Relaxed structures from a DFT study of MeOH adsorbed on Si0.5Ge0.5(100), with OH on each dimer's Si and H on its Ge, on alternate sides of the row

They can include metastable forms and reference structures, such as a clean host or a free molecule. Learned potentials proposed many of the starting structures, and made any amorphous part.

A slab (CGe28H28O5Si28), relaxed in r2SCAN+rVV10 with the first 32 atoms held:
90
Lattice="11.0667 0 0 0 11.0667 0 0 0 28" pbc="T T F"
H 3.598 0.842 5.015
H 9.121 0.841 5.006
H 4.704 1.916 5.021
H 10.257 1.954 5.036
H 0.807 3.582 5.037
H 6.372 3.599 5.017
H 1.93 4.685 5.029
H 7.483 4.721 5.046
H 9.133 6.326 5.044
H 3.584 6.371 5
H 4.724 7.489 5.036
H 10.237 7.505 5.044
H 0.831 9.102 5.049
H 6.342 9.119 5.042
H 1.928 10.234 5.017
H 7.467 10.225 5.018
Ge 2.767 0 5.959
Ge 8.3 0 5.959
Si 0 2.767 5.959
Ge 5.533 2.767 5.959
Ge 2.767 5.533 5.959
Si 8.3 5.533 5.959
Si 0 8.3 5.959
Si 5.533 8.3 5.959
Si 1.383 1.383 7.343
Ge 6.917 1.383 7.343
Si 4.15 4.15 7.343
Ge 9.683 4.15 7.343
Si 1.383 6.917 7.343
Si 6.917 6.917 7.343
Ge 4.15 9.683 7.343
Ge 9.683 9.683 7.343
Si 2.722 2.809 8.675
Si 0.047 5.517 8.703
Ge 5.539 5.527 8.72
Ge 2.757 8.273 8.741
Si 8.257 8.305 8.689
Si 5.546 11.052 8.715
Ge 0 0.043 8.759
Ge 8.333 2.739 8.787
Ge 4.118 1.391 9.99
Ge 9.661 6.901 9.991
Si 1.364 4.133 10.132
Si 6.937 4.158 10.067
Si 1.397 9.696 10.053
Si 9.718 1.396 10.225
Ge 4.166 6.909 10.216
Ge 6.904 9.672 10.165
Ge 5.529 2.784 11.383
Si 8.281 5.54 11.367
Ge 11.052 8.326 11.369
Si 2.766 11.055 11.353
Si 0.033 2.768 11.574
Ge 2.733 5.485 11.613
Si 5.544 8.298 11.627
Ge 8.341 11.062 11.631
Si 1.452 1.291 12.811
Si 6.986 6.843 12.844
Si 4.076 9.75 12.819
Ge 6.839 1.44 12.937
Ge 9.629 4.225 12.863
Ge 1.292 6.978 12.922
Si 9.767 9.61 12.914
Ge 4.228 4.096 12.973
Si 4.998 0.427 14.078
Ge 3.263 2.168 14.134
Si 10.536 6.03 14.137
Ge 8.804 7.775 14.115
Ge 2.249 8.885 14.115
Si 0.485 10.609 14.072
Ge 7.759 3.337 14.177
Si 6.055 5.113 14.168
H 8.395 8.143 15.549
H 2.837 2.468 15.586
H 8.178 2.97 15.613
H 2.654 8.544 15.561
O 5.374 10.887 15.602
O 0.011 11.056 15.601
O 10.897 5.492 15.663
O 5.704 5.57 15.7
H 5.583 6.533 15.864
H 0.565 0.639 16.042
H 5.366 9.025 15.992
H 5.901 0.396 16.165
H 0.341 6.085 16.221
O 5.483 8.151 16.4
H 7.13 8.863 17.47
C 6.184 8.335 17.625
H 6.401 7.346 18.025
H 5.575 8.886 18.347

A slab (CGe28H28O5Si28), relaxed in r2SCAN+rVV10 with the first 32 atoms held:
90
Lattice="11.0667 0 0 0 11.0667 0 0 0 28" pbc="T T F"
H 3.598 0.842 5.015
H 9.121 0.841 5.006
H 4.704 1.916 5.021
H 10.257 1.954 5.036
H 0.807 3.582 5.037
H 6.372 3.599 5.017
H 1.93 4.685 5.029
H 7.483 4.721 5.046
H 9.133 6.326 5.044
H 3.584 6.371 5
H 4.724 7.489 5.036
H 10.237 7.505 5.044
H 0.831 9.102 5.049
H 6.342 9.119 5.042
H 1.928 10.234 5.017
H 7.467 10.225 5.018
Ge 2.767 0 5.959
Ge 8.3 0 5.959
Si 0 2.767 5.959
Ge 5.533 2.767 5.959
Ge 2.767 5.533 5.959
Si 8.3 5.533 5.959
Si 0 8.3 5.959
Si 5.533 8.3 5.959
Si 1.383 1.383 7.343
Ge 6.917 1.383 7.343
Si 4.15 4.15 7.343
Ge 9.683 4.15 7.343
Si 1.383 6.917 7.343
Si 6.917 6.917 7.343
Ge 4.15 9.683 7.343
Ge 9.683 9.683 7.343
Si 2.723 2.809 8.674
Si 0.047 5.518 8.703
Ge 5.535 5.531 8.72
Ge 2.754 8.276 8.743
Si 8.257 8.305 8.689
Si 5.548 11.051 8.714
Ge 0.003 0.038 8.761
Ge 8.334 2.737 8.787
Ge 4.115 1.387 9.986
Ge 9.666 6.908 9.992
Si 1.367 4.135 10.13
Si 6.933 4.158 10.06
Si 1.396 9.694 10.064
Si 9.717 1.39 10.223
Ge 4.164 6.916 10.22
Ge 6.904 9.671 10.165
Ge 5.529 2.78 11.373
Si 8.28 5.541 11.354
Ge 11.054 8.323 11.387
Si 2.772 11.053 11.358
Si 0.039 2.761 11.561
Ge 2.723 5.5 11.616
Si 5.537 8.309 11.633
Ge 8.346 11.051 11.633
Si 1.453 1.29 12.807
Ge 9.649 4.237 12.835
Si 6.993 6.851 12.833
Si 4.073 9.758 12.842
Ge 6.821 1.414 12.926
Si 9.78 9.616 12.935
Ge 4.208 4.084 12.955
Ge 1.29 6.982 12.953
Si 4.989 0.433 14.117
Ge 3.253 2.172 14.138
Ge 7.749 3.339 14.103
Si 6.036 5.109 14.111
Ge 8.805 7.775 14.129
Ge 2.254 8.885 14.144
Si 0.504 10.62 14.105
Si 10.529 6.03 14.164
O 0.144 0.052 15.637
H 2.824 2.508 15.578
H 8.125 2.998 15.581
H 8.357 8.128 15.559
H 2.67 8.541 15.581
O 5.36 10.939 15.635
O 5.61 5.539 15.654
O 10.843 5.562 15.713
H 0.104 1.019 15.758
H 11.034 4.614 15.822
H 9.863 2.806 15.882
H 6.081 6.285 16.036
H 5.76 0.5 16.242
O 10.795 2.772 16.156
C 10.831 2.744 17.595
H 0.815 2.729 17.876
H 10.342 1.847 17.977
H 10.358 3.636 18.009
